Relaxed structures from a DFT study of the (10-12)[1-210] symmetric tilt grain boundary in hcp Ti

They can include metastable forms and reference structures, such as a clean host or a free molecule. Learned potentials proposed many of the starting structures, and made any amorphous part.

One form of the boundary (Ti32), relaxed in r2SCAN:
{"group": "Pmma", "cell": {"a": 27.309, "b": 2.936, "c": 6.883}, "sites": [["Ti", "2e", 0.25, 0, 0.138], ["Ti", "2e", 0.25, 0, 0.7275], ["Ti", "4i", 0.0096, 0, 0.2047], ["Ti", "4i", 0.1172, 0, 0.2535], ["Ti", "4i", 0.1337, 0, 0.662], ["Ti", "4j", 0.0518, 0.5, 0.5185], ["Ti", "4j", 0.0733, 0.5, 0.9398], ["Ti", "4j", 0.1759, 0.5, 0.9682], ["Ti", "4j", 0.1984, 0.5, 0.4223]]}

One form of the boundary (Ti32), relaxed in r2SCAN:
{"group": "Pmma", "cell": {"a": 27.309, "b": 2.936, "c": 6.883}, "sites": [["Ti", "2e", 0.25, 0, 0.3622], ["Ti", "2e", 0.25, 0, 0.7726], ["Ti", "4i", 0.0097, 0, 0.2955], ["Ti", "4i", 0.1172, 0, 0.2467], ["Ti", "4i", 0.1337, 0, 0.8384], ["Ti", "4j", 0.0518, 0.5, 0.9816], ["Ti", "4j", 0.0733, 0.5, 0.5603], ["Ti", "4j", 0.176, 0.5, 0.5322], ["Ti", "4j", 0.1984, 0.5, 0.0779]]}

The boundary's supercell (Ti128), relaxed in r2SCAN:
128
Lattice="5.8714 6.8825 0 -5.8714 6.8825 0 0 0 27.309" pbc="T T T"
Ti -1.467 3.313 0.613
Ti 1.468 3.315 0.613
Ti -1.47 10.198 0.611
Ti 1.467 10.197 0.611
Ti -4.405 7.294 1.194
Ti -1.468 7.295 1.197
Ti 1.469 7.293 1.195
Ti 4.403 7.293 1.195
Ti -2.937 5.137 2.398
Ti -0.001 5.136 2.397
Ti 2.936 5.134 2.398
Ti 0 12.019 2.398
Ti -0.001 2.321 2.847
Ti -2.935 9.203 2.846
Ti -0.002 9.205 2.844
Ti 2.936 9.206 2.845
Ti -4.404 7.095 4
Ti -1.466 7.096 4.003
Ti 1.468 7.098 3.999
Ti 4.4 7.096 4.002
Ti -1.47 3.972 4.614
Ti 1.466 3.971 4.613
Ti -1.467 10.854 4.614
Ti 1.466 10.854 4.614
Ti -0.001 1.875 6.022
Ti -2.939 5.93 6.022
Ti 0.005 5.926 6.022
Ti 2.93 5.926 6.021
Ti -2.94 8.757 6.024
Ti -0.003 8.753 6.023
Ti 2.935 8.753 6.024
Ti 0.002 12.813 6.022
Ti -1.47 3.972 7.431
Ti 1.467 3.972 7.432
Ti -1.467 10.855 7.431
Ti 1.467 10.854 7.431
Ti -4.403 7.094 8.045
Ti -1.465 7.095 8.042
Ti 1.467 7.096 8.045
Ti 4.399 7.093 8.043
Ti 0 2.318 9.197
Ti -2.934 9.201 9.198
Ti -0.001 9.204 9.2
Ti 2.936 9.204 9.199
Ti -2.937 5.136 9.648
Ti -0.001 5.133 9.649
Ti 2.937 5.133 9.649
Ti 0 12.018 9.648
Ti -1.466 7.292 10.849
Ti 1.469 7.291 10.85
Ti 4.403 7.291 10.849
Ti -4.404 7.293 10.851
Ti -1.465 3.311 11.432
Ti 1.469 3.313 11.432
Ti -1.469 10.195 11.434
Ti 1.468 10.194 11.434
Ti -2.935 5.469 12.588
Ti 0 5.47 12.589
Ti 2.935 5.472 12.589
Ti 0.001 12.353 12.588
Ti -0.001 1.409 13.111
Ti -2.934 8.291 13.111
Ti 0.001 8.292 13.11
Ti 2.935 8.293 13.111
Ti -1.467 3.568 14.266
Ti 1.47 3.567 14.265
Ti -1.468 10.45 14.268
Ti 1.467 10.452 14.268
Ti -4.403 6.472 14.85
Ti -1.469 6.472 14.849
Ti 4.405 6.471 14.849
Ti 1.468 6.47 14.851
Ti 0 1.746 16.053
Ti -2.936 8.631 16.052
Ti 0.001 8.629 16.052
Ti 2.937 8.628 16.053
Ti -2.936 4.559 16.5
Ti 0.002 4.56 16.498
Ti 2.935 4.562 16.501
Ti 0.001 11.444 16.501
Ti -4.4 6.67 17.656
Ti -1.468 6.667 17.654
Ti 1.466 6.669 17.657
Ti 4.404 6.67 17.654
Ti -1.466 2.912 18.269
Ti 1.467 2.911 18.269
Ti -1.466 9.794 18.268
Ti 1.47 9.793 18.268
Ti -0.002 0.952 19.676
Ti -2.935 5.012 19.678
Ti 0.003 5.012 19.677
Ti 2.94 5.008 19.679
Ti -2.93 7.839 19.675
Ti -0.005 7.839 19.677
Ti 2.939 7.835 19.676
Ti 0.001 11.89 19.676
Ti -1.467 2.912 21.086
Ti 1.467 2.91 21.085
Ti -1.467 9.793 21.087
Ti 1.47 9.793 21.086
Ti -4.399 6.672 21.698
Ti -1.467 6.669 21.7
Ti 1.465 6.67 21.697
Ti 4.403 6.672 21.7
Ti -2.936 4.561 22.853
Ti 0.001 4.561 22.855
Ti 2.934 4.564 22.852
Ti 0 11.447 22.851
Ti 0 1.747 23.302
Ti -2.937 8.632 23.303
Ti 0.001 8.632 23.303
Ti 2.937 8.629 23.302
Ti -4.403 6.474 24.504
Ti -1.469 6.475 24.504
Ti 1.466 6.473 24.503
Ti 4.404 6.472 24.505
Ti -1.468 3.571 25.088
Ti 1.469 3.57 25.089
Ti -1.469 10.452 25.086
Ti 1.465 10.454 25.087
Ti -0.001 1.413 26.242
Ti -2.935 8.293 26.243
Ti 0 8.295 26.244
Ti 2.935 8.296 26.242
Ti -2.935 5.472 26.766
Ti -0.001 5.473 26.765
Ti 2.934 5.475 26.765
Ti 0.001 12.356 26.766

The cleaved cell (Ti32, net moment 5.2 μB), relaxed in r2SCAN:
32
Lattice="2.9357 0 0 0 6.8825 0 0 0 40.309" pbc="T T F"
Ti 2.933 5.997 7.151
Ti 2.933 1.966 7.666
Ti 1.465 4.226 8.81
Ti 1.465 0.134 9.28
Ti 2.933 2.322 10.461
Ti 2.933 5.151 11.05
Ti 1.465 0.472 12.18
Ti 1.465 3.282 12.752
Ti 2.933 5.468 13.904
Ti 2.933 1.409 14.456
Ti 1.465 3.574 15.601
Ti 1.465 6.458 16.179
Ti 2.933 1.738 17.38
Ti 2.933 4.553 17.84
Ti 1.465 6.659 18.987
Ti 1.465 2.897 19.6
Ti 2.933 0.941 21.011
Ti 2.933 4.998 21.009
Ti 1.465 2.898 22.417
Ti 1.465 6.656 23.035
Ti 2.933 4.548 24.185
Ti 2.933 1.737 24.636
Ti 1.465 6.454 25.84
Ti 1.465 3.561 26.427
Ti 2.933 1.393 27.569
Ti 2.933 5.477 28.111
Ti 1.465 3.271 29.255
Ti 1.465 0.428 29.853
Ti 2.933 5.127 31.03
Ti 2.933 2.337 31.491
Ti 1.465 0.076 32.644
Ti 1.465 4.103 33.158

The cleaved cell (Ti32, net moment 0.9 μB), relaxed in r2SCAN:
32
Lattice="2.9357 0 0 0 6.8825 0 0 0 40.309" pbc="T T F"
Ti 2.933 2.577 6.832
Ti 1.465 4.872 7.83
Ti 1.465 0.811 8.544
Ti 2.933 3.017 9.53
Ti 2.933 5.79 10.13
Ti 1.465 1.118 11.29
Ti 1.465 3.918 11.874
Ti 2.933 6.12 13.01
Ti 2.933 2.039 13.582
Ti 1.465 4.239 14.723
Ti 1.465 0.165 15.297
Ti 2.933 2.359 16.441
Ti 2.933 5.172 17.012
Ti 1.465 0.479 18.157
Ti 1.465 3.291 18.723
Ti 2.933 5.479 19.868
Ti 2.933 1.415 20.441
Ti 1.465 3.603 21.586
Ti 1.465 6.416 22.152
Ti 2.933 1.722 23.297
Ti 2.933 4.535 23.868
Ti 1.465 6.729 25.012
Ti 1.465 2.655 25.586
Ti 2.933 4.855 26.727
Ti 2.933 0.774 27.299
Ti 1.465 2.977 28.435
Ti 1.465 5.776 29.019
Ti 2.933 1.104 30.179
Ti 2.933 3.878 30.779
Ti 1.465 6.083 31.765
Ti 1.465 2.022 32.479
Ti 2.933 4.318 33.477
